Relaxed crystal structures

LaRh2Sn (P63/mmc), relaxed in r2SCAN:
{"group": "P6_3/mmc", "cell": {"a": 4.511, "c": 9.599}, "sites": [["La", "2c", "1/3", "2/3", 0.25], ["Rh", "4f", "1/3", "2/3", 0.5708], ["Sn", "2a", 0, 0, 0]]}

NdAu2Sn (P63/mmc), relaxed in r2SCAN:
{"group": "P6_3/mmc", "cell": {"a": 4.718, "c": 9.631}, "sites": [["Nd", "2c", "1/3", "2/3", 0.25], ["Au", "4f", "1/3", "2/3", 0.5989], ["Sn", "2a", 0, 0, 0]]}

KRh2Sn (P63/mmc), relaxed in r2SCAN:
{"group": "P6_3/mmc", "cell": {"a": 4.558, "c": 12.004}, "sites": [["K", "2c", "1/3", "2/3", 0.25], ["Rh", "4f", "1/3", "2/3", 0.5132], ["Sn", "2a", 0, 0, 0]]}

NaRh2Sn (P63/mmc), no spin, relaxed in r2SCAN:
{"group": "P6_3/mmc", "cell": {"a": 4.438, "c": 8.413}, "sites": [["Na", "2c", "1/3", "2/3", 0.25], ["Rh", "4f", "1/3", "2/3", 0.587], ["Sn", "2a", 0, 0, 0]]}

NaRh2Sn (P63/mmc), no spin, relaxed in r2SCAN:
{"group": "P6_3/mmc", "cell": {"a": 4.541, "c": 10.468}, "sites": [["Na", "2c", "1/3", "2/3", 0.25], ["Rh", "4f", "1/3", "2/3", 0.5194], ["Sn", "2a", 0, 0, 0]]}
